Relaxed point defects in Al7Te10 (R32)

Each is one defect in a periodic cell, named by the atoms that it adds and removes. Nearby atoms may have rearranged, and its site needn't be the most stable one. Unless it was free, the lattice is the bulk crystal's, which may come from another functional.

One Al vacancy (Al27Te40, net moment 0.9 μB), relaxed in r2SCAN+rVV10:
67
Lattice="7.2486 12.555 0 7.2486 -12.555 0 0 16.74 -12.012" pbc="T T T"
Te 6.006 16.761 -11.998
Te 11.476 21.931 -11.998
Te 4.263 24.083 -11.998
Te 7.249 20.925 -11.894
Te 10.14 18.371 -10.843
Al 7.507 18.499 -10.814
Te 3.591 19.698 -10.843
Al 5.019 21.914 -10.814
Al 9.22 22.362 -10.814
Te 8.015 24.706 -10.843
Al 8.43 8.332 -10.425
Al 3 13.644 -10.425
Al 10.316 15.69 -10.425
Te 6.793 6.449 -9.841
Te 12.765 15.213 -9.841
Te 2.189 16.003 -9.841
Te 8.576 10.465 -8.973
Te 4.775 12.451 -8.973
Te 8.395 14.75 -8.973
Te 2.378 9.066 -8.28
Te 12.706 10.082 -8.28
Te 6.662 18.518 -8.28
Al 10.297 9.342 -7.452
Al 2.942 11.522 -7.452
Al 8.507 16.802 -7.452
Al 9.194 2.796 -7.346
Al 5.072 3.195 -7.346
Al 7.479 6.565 -7.346
Al 7.249 20.925 -7.272
Te 7.987 0.41 -7.087
Te 3.61 5.433 -7.087
Te 10.149 6.712 -7.087
Te 6 8.357 -6.16
Te 11.508 13.573 -6.16
Te 4.237 15.735 -6.16
Te 7.249 4.185 -6.13
Te 7.249 12.555 -5.471
Te 10.152 10.04 -4.866
Te 3.619 11.298 -4.866
Te 7.975 16.327 -4.866
Al 7.507 9.865 -4.789
Al 4.79 13.677 -4.789
Al 9.449 14.123 -4.789
Al 7.249 -4.185 -4.688
Al 8.506 -0.054 -4.523
Al 2.949 5.216 -4.523
Al 10.291 7.393 -4.523
Te 6.674 -1.771 -3.664
Te 12.694 6.666 -3.664
Te 2.377 7.66 -3.664
Te 8.561 2.003 -2.988
Te 4.702 4.139 -2.988
Te 8.482 6.413 -2.988
Al 7.249 12.555 -2.71
Te 2.472 0.75 -2.257
Te 12.612 1.766 -2.257
Te 6.662 10.039 -2.257
Al 10.227 0.901 -1.372
Al 2.916 3.247 -1.372
Al 8.603 8.406 -1.372
Al 9.23 -5.619 -1.121
Al 5.016 -5.184 -1.121
Al 7.5 -1.752 -1.121
Te 7.943 -7.927 -1.031
Te 3.661 -2.916 -1.031
Te 10.142 -1.712 -1.031
Te 7.249 -4.185 -0.051
